Relaxed structures from a DFT study of Cu(hfac)2 adsorbed on Al-terminated θ-CuAl2(001) precovered with 3.8 C2H5 per nm²

They can include metastable forms and reference structures, such as a clean host or a free molecule. Learned potentials proposed many of the starting structures, and made any amorphous part.

A slab (Al80C24Cu31F12H37O4), relaxed in rev-vdW-DF2 with the first 60 atoms held:
188
Lattice="13.5152 0 0 0 13.5152 0 0 0 25" pbc="T T F"
Al 2.275 0.068 6
Al 5.474 0.428 6
Al 13.447 2.275 6
Al 3.131 2.635 6
Al 7.681 2.771 6
Al 10.88 3.131 6
Al 5.338 4.978 6
Al 8.537 5.338 6
Al 13.087 5.474 6
Al 2.771 5.834 6
Al 10.744 7.681 6
Al 0.428 8.041 6
Al 4.978 8.177 6
Al 8.177 8.537 6
Al 2.635 10.384 6
Al 5.834 10.744 6
Al 10.384 10.88 6
Al 0.068 11.24 6
Al 8.041 13.087 6
Al 11.24 13.447 6
Cu 0 0 7.218
Cu 9.461 1.352 7.218
Cu 5.406 2.703 7.218
Cu 1.352 4.055 7.218
Cu 10.812 5.406 7.218
Cu 6.758 6.758 7.218
Cu 2.703 8.109 7.218
Cu 12.164 9.461 7.218
Cu 8.109 10.812 7.218
Cu 4.055 12.164 7.218
Al 3.987 0.924 8.435
Al 7.186 1.284 8.435
Al 11.736 1.419 8.435
Al 1.419 1.779 8.435
Al 9.393 3.627 8.435
Al 12.591 3.987 8.435
Al 3.627 4.122 8.435
Al 6.826 4.482 8.435
Al 1.284 6.33 8.435
Al 4.482 6.69 8.435
Al 9.033 6.826 8.435
Al 12.232 7.186 8.435
Al 6.69 9.033 8.435
Al 9.889 9.393 8.435
Al 0.924 9.529 8.435
Al 4.122 9.889 8.435
Al 12.096 11.736 8.435
Al 1.779 12.096 8.435
Al 6.33 12.232 8.435
Al 9.529 12.591 8.435
Cu 0 0 9.653
Cu 9.461 1.352 9.653
Cu 5.406 2.703 9.653
Cu 1.352 4.055 9.653
Cu 10.812 5.406 9.653
Cu 6.758 6.758 9.653
Cu 2.703 8.109 9.653
Cu 12.164 9.461 9.653
Cu 8.109 10.812 9.653
Cu 4.055 12.164 9.653
Al 2.332 0.177 10.654
Al 8.254 8.518 10.748
Al 5.469 0.444 10.849
Al 13.412 2.303 10.755
Al 3.177 2.698 10.837
Al 10.851 3.151 10.848
Al 8.523 5.297 10.827
Al 13.049 5.425 10.848
Al 0.414 8.008 10.833
Al 2.587 10.415 10.816
Al 5.846 10.667 10.809
Al 10.43 10.939 10.84
Al 8.041 13.096 10.779
Al 11.243 13.436 10.848
Al 7.694 2.791 10.853
Al 5.323 4.971 10.888
Al 2.798 5.803 10.87
Al 10.859 7.644 10.918
Al 4.98 8.143 10.869
Al 0.089 11.237 10.855
Cu 9.513 1.375 12.09
Cu 5.405 2.662 12.15
Cu 1.324 4.024 12.117
Cu 6.774 6.815 12.118
Cu 2.71 8.12 12.126
Cu 8.156 10.802 12.075
Cu 4.132 12.158 12.094
Cu 0.027 13.507 12.071
Cu 10.808 5.334 12.214
Cu 12.28 9.492 12.247
Al 11.919 1.594 12.935
Al 1.705 1.681 12.88
Al 7.234 1.183 13.011
Al 0.972 6.322 12.979
Al 9.073 6.86 12.998
Al 9.943 9.34 12.981
Al 4.243 9.875 12.986
Al 6.431 12.242 13.018
Al 1.946 12.336 13.021
Al 6.876 4.468 13.061
Al 9.477 12.681 13.171
Al 3.57 3.945 13.348
Al 4.635 6.605 13.281
Al 7.284 8.908 13.42
Al 0.996 9.397 13.426
Al 12.452 11.716 13.387
Al 4.291 0.779 13.543
Al 12.731 4.183 13.549
Al 9.938 3.381 13.587
Al 11.926 7.261 13.588
O 1.339 11.133 14.302
Cu 2.614 7.465 14.454
O 4.908 9.656 14.586
C 7.135 4.561 15.038
H 9.488 11.077 15.038
C 10.036 12.037 15.031
O 4.508 6.828 15.121
O 1.102 8.654 15.124
C 0.145 11.47 15.133
H 8.746 1.92 15.223
H 7.938 6.581 15.242
C 6.178 9.358 15.152
F 6.73 11.738 15.162
H 11.091 11.72 15.154
F 0.981 0.227 15.259
C 3.308 3.704 15.332
H 6.1 4.823 15.316
H 10.475 1.855 15.354
C 9.626 2.559 15.429
H 2.915 2.679 15.44
H 7.293 3.552 15.442
C 4.479 0.431 15.524
H 1.405 4.73 15.466
H 9.15 5.289 15.466
C 11.388 7.315 15.54
C 12.597 4.2 15.566
C 8.1 5.566 15.647
H 4.46 12.848 15.631
H 11.525 4.369 15.75
H 10.913 6.342 15.736
H 6.628 0.741 15.843
H 12.513 2.031 15.832
H 4.295 3.704 15.814
H 9.504 8.404 15.777
H 10.948 9.425 15.938
H 3.535 0.779 15.976
C 2.357 4.677 16.006
H 13.102 5.072 16.005
H 2.762 5.696 16.043
C 6.602 10.575 15.958
C 0.495 12.693 15.986
H 0.594 2.717 16.133
H 12.357 7.254 16.056
C 5.261 7.239 16.171
C 6.095 8.288 16.178
C 10.539 8.425 16.153
C 0.506 9.217 16.194
C 13.43 10.422 16.168
C 5.66 1.025 16.293
H 5.623 2.124 16.311
C 13.033 2.907 16.251
C 9.684 12.838 16.29
H 8.662 13.243 16.256
H 10.371 0.165 16.436
F 7.802 10.414 16.551
F 12.901 13.133 16.635
H 7.984 5.663 16.741
C 9.542 3.061 16.87
F 5.722 10.935 16.91
F 1.442 12.45 16.926
H 2.129 4.395 17.049
H 8.552 3.468 17.113
H 10.284 3.835 17.113
H 6.697 8.421 17.077
H 12.902 10.745 17.066
H 9.757 12.195 17.182
H 5.683 0.682 17.342
H 12.82 2.921 17.334
F 0.741 7.113 17.303
H 10.483 8.332 17.252
F 5.125 5.143 17.372
C 5.036 6.495 17.479
C 0.657 8.454 17.493
H 9.718 2.224 17.567
F 3.795 6.762 17.966
F 1.801 8.826 18.124
F 13.147 8.691 18.346
F 5.927 6.861 18.433

A slab (Al80C24Cu31F12H37O4), relaxed in rev-vdW-DF2 with the first 60 atoms held:
188
Lattice="13.5152 0 0 0 13.5152 0 0 0 25" pbc="T T F"
Al 2.275 0.068 6
Al 5.474 0.428 6
Al 13.447 2.275 6
Al 3.131 2.635 6
Al 7.681 2.771 6
Al 10.88 3.131 6
Al 5.338 4.978 6
Al 8.537 5.338 6
Al 13.087 5.474 6
Al 2.771 5.834 6
Al 10.744 7.681 6
Al 0.428 8.041 6
Al 4.978 8.177 6
Al 8.177 8.537 6
Al 2.635 10.384 6
Al 5.834 10.744 6
Al 10.384 10.88 6
Al 0.068 11.24 6
Al 8.041 13.087 6
Al 11.24 13.447 6
Cu 0 0 7.218
Cu 9.461 1.352 7.218
Cu 5.406 2.703 7.218
Cu 1.352 4.055 7.218
Cu 10.812 5.406 7.218
Cu 6.758 6.758 7.218
Cu 2.703 8.109 7.218
Cu 12.164 9.461 7.218
Cu 8.109 10.812 7.218
Cu 4.055 12.164 7.218
Al 3.987 0.924 8.435
Al 7.186 1.284 8.435
Al 11.736 1.419 8.435
Al 1.419 1.779 8.435
Al 9.393 3.627 8.435
Al 12.591 3.987 8.435
Al 3.627 4.122 8.435
Al 6.826 4.482 8.435
Al 1.284 6.33 8.435
Al 4.482 6.69 8.435
Al 9.033 6.826 8.435
Al 12.232 7.186 8.435
Al 6.69 9.033 8.435
Al 9.889 9.393 8.435
Al 0.924 9.529 8.435
Al 4.122 9.889 8.435
Al 12.096 11.736 8.435
Al 1.779 12.096 8.435
Al 6.33 12.232 8.435
Al 9.529 12.591 8.435
Cu 0 0 9.653
Cu 9.461 1.352 9.653
Cu 5.406 2.703 9.653
Cu 1.352 4.055 9.653
Cu 10.812 5.406 9.653
Cu 6.758 6.758 9.653
Cu 2.703 8.109 9.653
Cu 12.164 9.461 9.653
Cu 8.109 10.812 9.653
Cu 4.055 12.164 9.653
Al 5.504 0.414 10.745
Al 5.306 4.983 10.743
Al 2.557 10.436 10.684
Al 7.688 2.861 10.792
Al 10.964 3.091 10.815
Al 2.738 5.808 10.781
Al 10.776 7.699 10.806
Al 4.978 8.206 10.833
Al 8.262 8.521 10.77
Al 10.402 10.848 10.835
Al 8.042 13.058 10.845
Al 11.265 13.407 10.783
Al 2.294 0.027 10.897
Al 13.449 2.245 10.891
Al 3.105 2.653 10.869
Al 8.524 5.41 10.942
Al 13.106 5.51 10.858
Al 0.415 8.037 10.883
Al 5.877 10.788 10.904
Al 0.006 11.273 10.855
Cu 9.47 1.32 12.08
Cu 5.365 2.758 12.1
Cu 10.824 5.421 12.075
Cu 2.674 8.078 12.107
Cu 8.155 10.792 12.11
Cu 4.139 12.166 12.129
Cu 1.298 4.089 12.239
Cu 6.71 6.734 12.159
Cu 12.19 9.502 12.159
Cu 0.071 13.43 12.165
Al 7.121 1.25 12.907
Al 9.312 3.573 12.938
Al 4.315 6.383 12.913
Al 1.092 9.858 12.926
Al 6.637 9.052 12.974
Al 4.067 9.891 12.969
Al 9.812 12.514 12.961
Al 4.079 0.917 13.055
Al 1.538 1.707 13.052
Al 11.721 1.218 13.177
Al 12.571 4.144 13.304
Al 11.84 7.374 13.346
Al 6.427 12.228 13.335
Al 6.292 4.584 13.38
Al 1.449 6.317 13.386
Al 8.819 7.125 13.369
Al 9.982 9.658 13.441
Al 3.467 3.795 13.618
Al 12.333 11.649 13.618
Al 2.066 12.313 13.63
O 13.42 7.094 14.238
Cu 10.396 5.548 14.429
O 8.788 4.029 14.586
C 5.312 9.354 14.689
H 4.689 10.213 15.036
F 7.47 1.71 15.063
C 7.441 4.135 15.094
O 12.113 4.506 15.053
H 3.953 7.685 15.093
H 6.284 9.715 15.086
C 11.944 1.391 15.159
O 8.811 6.826 15.206
H 7.952 12.793 15.231
C 0.797 6.654 15.335
H 5.669 7.304 15.341
F 1.805 8.848 15.347
C 7.053 12.144 15.272
H 12.502 0.475 15.402
H 12.612 2.216 15.434
C 4.911 8.091 15.45
C 9.969 9.769 15.446
H 7.465 11.142 15.476
C 12.92 11.611 15.55
H 0.224 12.344 15.507
H 3.531 13.263 15.484
H 9.927 0.672 15.589
C 3.214 3.943 15.609
C 2.547 12.764 15.561
H 2.568 4.833 15.68
H 13.429 10.648 15.708
H 10.123 2.423 15.757
C 7.162 2.84 15.846
H 10.879 7.817 15.838
H 12.035 9.167 15.783
H 8.96 9.465 15.755
H 10.084 10.816 15.76
H 1.863 0.041 15.911
C 10.624 1.461 15.918
H 1.646 2.464 15.992
H 4.181 4.256 16.036
C 7.278 5.206 16.104
C 7.944 6.372 16.137
C 1.323 7.831 16.128
C 11.023 8.883 16.097
H 5.672 0.052 16.213
F 5.874 2.694 16.205
C 12.747 4.85 16.206
C 0.234 5.736 16.323
H 3.28 10.824 16.315
H 3.269 1.922 16.45
C 2.609 2.801 16.419
C 6.148 12.595 16.416
H 4.793 8.293 16.526
H 11.138 12.512 16.526
C 2.635 11.663 16.623
H 5.341 11.873 16.602
C 12.048 11.949 16.774
H 6.588 5.004 16.924
F 2.338 7.428 16.934
H 1.652 11.232 16.852
H 10.768 1.341 17.003
F 7.909 2.678 16.955
F 0.406 8.422 16.951
F 7.423 8.538 17.026
H 10.999 8.92 17.199
H 0.628 5.854 17.332
H 11.732 11.041 17.302
F 10.79 4.25 17.384
C 7.821 7.269 17.352
H 6.711 12.7 17.359
H 2.403 3.097 17.462
C 12.148 4.256 17.467
H 12.612 12.561 17.498
H 3.05 12.056 17.566
F 12.544 2.975 17.707
F 9.011 7.391 17.988
F 6.921 6.808 18.251
F 12.48 4.963 18.573

A slab (Al80C24Cu31F12H37O4, net moment 0.8 μB), relaxed in rev-vdW-DF2 with the first 60 atoms held:
188
Lattice="13.5152 0 0 0 13.5152 0 0 0 35" pbc="T T F"
Al 2.275 0.068 6
Al 5.474 0.428 6
Al 13.447 2.275 6
Al 3.131 2.635 6
Al 7.681 2.771 6
Al 10.88 3.131 6
Al 5.338 4.978 6
Al 8.537 5.338 6
Al 13.087 5.474 6
Al 2.771 5.834 6
Al 10.744 7.681 6
Al 0.428 8.041 6
Al 4.978 8.177 6
Al 8.177 8.537 6
Al 2.635 10.384 6
Al 5.834 10.744 6
Al 10.384 10.88 6
Al 0.068 11.24 6
Al 8.041 13.087 6
Al 11.24 13.447 6
Cu 0 0 7.218
Cu 9.461 1.352 7.218
Cu 5.406 2.703 7.218
Cu 1.352 4.055 7.218
Cu 10.812 5.406 7.218
Cu 6.758 6.758 7.218
Cu 2.703 8.109 7.218
Cu 12.164 9.461 7.218
Cu 8.109 10.812 7.218
Cu 4.055 12.164 7.218
Al 3.987 0.924 8.435
Al 7.186 1.284 8.435
Al 11.736 1.419 8.435
Al 1.419 1.779 8.435
Al 9.393 3.627 8.435
Al 12.591 3.987 8.435
Al 3.627 4.122 8.435
Al 6.826 4.482 8.435
Al 1.284 6.33 8.435
Al 4.482 6.69 8.435
Al 9.033 6.826 8.435
Al 12.232 7.186 8.435
Al 6.69 9.033 8.435
Al 9.889 9.393 8.435
Al 0.924 9.529 8.435
Al 4.122 9.889 8.435
Al 12.096 11.736 8.435
Al 1.779 12.096 8.435
Al 6.33 12.232 8.435
Al 9.529 12.591 8.435
Cu 0 0 9.653
Cu 9.461 1.352 9.653
Cu 5.406 2.703 9.653
Cu 1.352 4.055 9.653
Cu 10.812 5.406 9.653
Cu 6.758 6.758 9.653
Cu 2.703 8.109 9.653
Cu 12.164 9.461 9.653
Cu 8.109 10.812 9.653
Cu 4.055 12.164 9.653
Al 2.303 0.098 10.818
Al 13.452 2.287 10.825
Al 7.687 2.827 10.795
Al 10.912 3.128 10.794
Al 5.318 4.966 10.8
Al 2.788 5.815 10.79
Al 10.695 7.683 10.765
Al 8.156 8.528 10.834
Al 5.803 10.694 10.758
Al 10.377 10.886 10.832
Al 0.102 11.207 10.794
Al 11.221 13.432 10.827
Al 5.437 0.423 10.879
Al 3.147 2.668 10.883
Al 8.552 5.403 10.909
Al 13.08 5.445 10.875
Al 0.434 8.053 10.871
Al 4.952 8.16 10.854
Al 2.661 10.354 10.874
Al 8.047 13.071 10.863
Cu 9.465 1.32 12.127
Cu 1.35 4.037 12.145
Cu 10.809 5.382 12.142
Cu 12.166 9.469 12.11
Cu 8.141 10.802 12.128
Cu 4.018 12.144 12.132
Cu 13.511 13.51 12.116
Cu 5.35 2.683 12.177
Cu 6.77 6.774 12.171
Cu 2.697 8.142 12.181
Al 7.163 1.21 13.024
Al 11.798 1.61 13.014
Al 1.589 1.685 13.017
Al 1.256 6.326 13.043
Al 4.405 6.46 13.004
Al 12.227 7.18 13.027
Al 6.473 9.117 13.015
Al 9.822 9.167 13.014
Al 11.929 11.784 13.015
Al 1.66 11.88 13.003
Al 6.313 12.179 13.037
Al 9.335 3.602 13.063
Al 6.814 4.463 13.089
Al 4.187 0.786 13.525
Al 3.503 3.863 13.531
Al 12.669 4.207 13.505
Al 8.992 6.576 13.533
Al 3.861 9.992 13.521
Al 9.339 12.656 13.483
Al 0.777 9.288 13.551
C 4.359 0.441 15.508
C 3.447 3.905 15.546
C 12.77 4.383 15.506
C 9.019 6.393 15.536
C 0.353 9.065 15.516
C 3.82 9.95 15.537
C 9.138 12.702 15.487
H 13.092 8.285 15.621
H 12.47 10.743 15.716
H 2.581 12.689 15.694
H 5.093 13.144 15.657
H 2.657 4.639 15.798
H 11.787 4.755 15.847
H 13.499 5.17 15.763
H 8.962 5.331 15.83
H 10.022 6.746 15.842
H 3.367 7.821 15.828
H 5.102 8.192 15.785
H 9.707 10.609 15.832
H 7.956 10.884 15.795
H 8.325 13.391 15.77
H 0.582 2.681 15.892
H 3.101 2.939 15.944
H 5.099 5.309 15.858
H 7.959 8.268 15.95
H 2.86 10.331 15.919
H 4.59 10.676 15.858
H 10.074 13.153 15.868
H 4.795 1.335 15.987
H 12.373 2.294 16.049
H 5.583 3.603 15.955
H 6.926 6.826 15.991
H 1.244 8.666 16.029
H 2.282 0.876 16.081
C 4.122 8.569 16.125
H 0.629 11.16 16.128
C 8.915 11.325 16.118
C 3.028 0.068 16.166
C 13.126 3.081 16.229
C 4.77 4.311 16.197
C 7.93 7.203 16.242
C 13.391 10.355 16.189
H 4.148 8.583 17.228
H 8.903 11.367 17.219
H 3.142 13.354 17.239
H 13.196 3.225 17.32
H 4.696 4.354 17.297
H 8.027 7.167 17.34
H 13.162 10.202 17.257
F 12.632 7.622 18.412
F 11.879 5.575 18.531
F 0.519 5.95 18.473
C 12.861 6.405 18.963
C 12.878 6.434 20.508
H 12.285 8.497 20.568
O 13.212 5.328 21.023
C 12.526 7.619 21.157
F 1.104 0.789 21.513
F 2.944 1.659 22.313
F 11.901 10.028 22.27
O 0.716 3.347 22.497
C 1.707 1.221 22.643
C 12.466 7.696 22.555
Cu 13.254 4.965 22.95
C 12.071 9.05 23.195
C 0.89 2.368 23.28
O 12.686 6.781 23.398
F 1.852 0.16 23.465
F 10.912 8.931 23.877
F 13.03 9.457 24.051
C 0.451 2.23 24.598
O 12.901 4.373 24.773
H 0.672 1.317 25.139
C 13.242 3.245 25.236
C 12.795 3.015 26.702
F 11.461 3.174 26.815
F 13.102 1.775 27.146
F 13.4 3.905 27.517

A slab (Al80C14Cu30H35), relaxed in rev-vdW-DF2 with the first 60 atoms held:
159
Lattice="13.5152 0 0 0 13.5152 0 0 0 25" pbc="T T F"
Al 2.275 0.068 6
Al 5.474 0.428 6
Al 13.447 2.275 6
Al 3.131 2.635 6
Al 7.681 2.771 6
Al 10.88 3.131 6
Al 5.338 4.978 6
Al 8.537 5.338 6
Al 13.087 5.474 6
Al 2.771 5.834 6
Al 10.744 7.681 6
Al 0.428 8.041 6
Al 4.978 8.177 6
Al 8.177 8.537 6
Al 2.635 10.384 6
Al 5.834 10.744 6
Al 10.384 10.88 6
Al 0.068 11.24 6
Al 8.041 13.087 6
Al 11.24 13.447 6
Cu 0 0 7.218
Cu 9.461 1.352 7.218
Cu 5.406 2.703 7.218
Cu 1.352 4.055 7.218
Cu 10.812 5.406 7.218
Cu 6.758 6.758 7.218
Cu 2.703 8.109 7.218
Cu 12.164 9.461 7.218
Cu 8.109 10.812 7.218
Cu 4.055 12.164 7.218
Al 3.987 0.924 8.435
Al 7.186 1.284 8.435
Al 11.736 1.419 8.435
Al 1.419 1.779 8.435
Al 9.393 3.627 8.435
Al 12.591 3.987 8.435
Al 3.627 4.122 8.435
Al 6.826 4.482 8.435
Al 1.284 6.33 8.435
Al 4.482 6.69 8.435
Al 9.033 6.826 8.435
Al 12.232 7.186 8.435
Al 6.69 9.033 8.435
Al 9.889 9.393 8.435
Al 0.924 9.529 8.435
Al 4.122 9.889 8.435
Al 12.096 11.736 8.435
Al 1.779 12.096 8.435
Al 6.33 12.232 8.435
Al 9.529 12.591 8.435
Cu 0 0 9.653
Cu 9.461 1.352 9.653
Cu 5.406 2.703 9.653
Cu 1.352 4.055 9.653
Cu 10.812 5.406 9.653
Cu 6.758 6.758 9.653
Cu 2.703 8.109 9.653
Cu 12.164 9.461 9.653
Cu 8.109 10.812 9.653
Cu 4.055 12.164 9.653
Al 2.553 10.434 10.742
Al 5.49 0.398 10.756
Al 3.095 2.601 10.807
Al 7.677 2.775 10.822
Al 10.946 3.11 10.784
Al 5.301 5.001 10.79
Al 8.521 5.318 10.799
Al 13.093 5.514 10.763
Al 2.766 5.846 10.841
Al 0.412 8.05 10.801
Al 8.245 8.53 10.776
Al 8.066 13.078 10.824
Al 2.247 0.029 10.887
Al 0.013 2.24 10.928
Al 10.822 7.677 10.888
Al 4.964 8.171 10.852
Al 5.844 10.765 10.859
Al 10.404 10.932 10.864
Al 13.506 11.282 10.864
Al 11.24 13.425 10.899
Cu 9.431 1.342 12.116
Cu 5.374 2.723 12.099
Cu 1.369 4.073 12.126
Cu 10.812 5.442 12.127
Cu 6.712 6.744 12.124
Cu 2.706 8.065 12.121
Cu 4.074 12.184 12.127
Cu 12.185 9.471 12.155
Cu 8.122 10.874 12.178
Cu 0.025 13.511 12.249
Al 3.796 1.026 12.988
Al 6.944 1.079 12.96
Al 3.693 4.337 13.01
Al 1.002 6.427 13
Al 8.996 6.861 13.049
Al 6.655 9.03 12.999
Al 9.862 9.338 13.029
Al 1.079 9.677 12.977
Al 4.122 9.882 12.998
Al 11.721 1.553 13.062
Al 9.358 3.643 13.058
Al 12.59 4.045 13.064
Al 6.843 4.462 13.086
Al 1.227 1.939 13.544
Al 4.55 6.925 13.514
Al 12.738 11.531 13.546
Al 8.894 12.851 13.512
Al 11.945 7.286 13.557
Al 6.173 11.922 13.577
Al 1.982 12.323 13.563
H 10.971 11.192 15.335
C 12.069 11.283 15.421
C 9.313 13.204 15.446
H 8.895 1.84 15.471
C 1.053 2.301 15.526
C 4.448 7.124 15.519
C 2.406 12.354 15.54
H 10.402 13.347 15.499
C 11.837 7.278 15.569
C 6.141 11.528 15.565
H 0.367 3.156 15.66
H 2.344 7.7 15.722
H 6.622 9.389 15.667
H 3.124 10.281 15.701
H 12.417 10.265 15.676
H 3.398 12.823 15.652
H 2.896 3.467 15.76
H 2.611 5.946 15.775
H 12.125 6.246 15.847
H 4.839 8.105 15.835
H 8.043 10.439 15.763
H 5.139 6.366 15.933
H 12.68 7.915 15.899
H 5.091 11.383 15.866
H 7.53 0.85 16.018
C 8.629 0.928 16.033
H 0.556 1.436 15.997
H 9.707 7.028 16.015
H 3.089 1.744 16.129
C 3.036 6.919 16.079
H 10.251 8.713 16.054
C 6.987 10.355 16.066
H 1.421 10.478 16.127
H 9.091 12.314 16.057
H 6.468 12.46 16.059
H 1.696 13.02 16.055
C 2.391 2.593 16.212
C 2.408 10.967 16.192
H 12.344 13.318 16.232
C 10.553 7.679 16.295
C 12.44 12.263 16.538
H 13.479 12.12 16.862
H 8.932 1.096 17.081
H 3.017 6.947 17.182
H 6.966 10.263 17.166
H 2.268 2.815 17.285
H 2.689 11.006 17.259
H 10.661 7.619 17.391
H 11.8 12.126 17.425
